Relaxed point defects in YGe (Cmcm)

Each is one defect in a periodic cell, named by the atoms that it adds and removes. Nearby atoms may have rearranged, and its site needn't be the most stable one. Unless it was free, the lattice is the bulk crystal's, which may come from another functional.

Sn in place of one Y atom (Ge24SnY23), relaxed in r2SCAN:
48
Lattice="0 10.7286 0 -6.4285 5.3643 -7.9107 0 -21.4572 15.8213" pbc="T T T"
Sn -6.424 7.084 -6.92
Ge -6.424 10.04 -6.92
Y -6.423 4.002 -5.018
Y -4.296 9.216 -4.994
Ge -4.238 6.205 -4.925
Ge -6.423 11.718 -4.942
Ge -6.423 -0.92 -3.034
Y -4.285 1.485 -2.985
Ge -4.254 4.448 -2.951
Y -6.423 6.845 -3.005
Y -4.325 -1.499 -1.004
Ge -2.181 0.84 -1.005
Ge -6.423 0.925 -1.017
Y -6.423 3.866 -1.013
Ge -4.289 6.251 -0.999
Y -2.123 3.852 -0.936
Y -6.424 -3.898 0.991
Ge -6.423 -0.93 0.991
Ge -2.222 -0.934 0.991
Y -4.332 1.47 0.991
Ge -4.291 4.424 0.991
Y -2.172 6.872 0.991
Y -2.123 3.852 2.917
Y -6.423 -6.863 2.994
Ge -4.289 -4.478 2.98
Y -4.325 -1.499 2.986
Ge -2.181 0.84 2.987
Ge -6.423 0.925 2.998
Ge -4.254 -6.281 4.933
Y -2.132 -3.88 4.925
Ge -6.423 -11.648 5.016
Y -4.286 -9.244 4.967
Y -6.423 -3.883 4.987
Ge -2.164 -0.917 4.959
Ge -2.13 -9.842 6.912
Ge -6.423 -9.739 6.923
Y -2.093 -6.863 6.906
Ge -4.237 -4.523 6.906
Y -4.295 -12.241 6.975
Y -6.423 -6.727 6.999
Ge -2.127 -11.669 8.901
Y -4.246 -9.22 8.901
Ge -4.196 -6.297 8.901
Y -2.085 -3.895 8.901
Ge -2.129 -9.842 10.891
Y -2.093 -6.863 10.897
Ge -2.164 -11.646 12.844
Y -2.132 -14.609 12.877

Sn in place of one Ge atom (Ge23SnY24), relaxed in r2SCAN:
48
Lattice="0 10.7286 0 -6.4285 5.3643 -7.9107 0 -21.4572 15.8213" pbc="T T T"
Ge -4.283 6.271 -4.946
Y -4.228 9.231 -4.89
Y -4.282 1.492 -2.957
Ge -4.3 4.46 -2.986
Y -4.288 -1.488 -0.987
Ge -2.145 0.907 -0.987
Y -2.2 3.866 -1.043
Ge -4.293 6.273 -0.994
Ge -2.152 -0.916 0.989
Y 0 1.404 0.989
Y -4.289 1.483 0.989
Sn 0 4.422 0.989
Ge -4.294 4.454 0.989
Y -2.162 6.859 0.989
Ge -4.293 -4.455 2.972
Y -4.288 -1.488 2.965
Y 0 -1.483 2.961
Ge -2.145 0.907 2.964
Y -2.2 3.866 3.021
Ge 0 6.317 3.006
Y -4.282 -9.237 4.934
Ge 0 -6.257 4.944
Ge -2.128 -0.904 4.925
Y 0 1.495 4.937
Ge -4.3 -6.268 4.963
Y -2.146 -3.872 4.954
Y -4.228 -12.227 6.867
Ge -2.135 -9.82 6.917
Y -2.14 -6.853 6.924
Ge -4.283 -4.458 6.924
Ge 0 -4.458 6.927
Y 0 -1.485 6.918
Ge -2.134 -11.639 8.899
Y -4.266 -9.234 8.899
Y 0 -9.242 8.899
Ge -4.277 -6.281 8.899
Ge 0 -6.271 8.899
Y -2.14 -3.881 8.899
Y 0 -12.213 10.881
Ge -2.135 -9.82 10.882
Y -2.14 -6.853 10.875
Ge 0 -4.458 10.872
Y -2.146 -14.601 12.845
Ge 0 -16.986 12.854
Ge -2.128 -11.633 12.874
Y 0 -9.234 12.862
Ge 0 -15.14 14.793
Y 0 -12.211 14.838
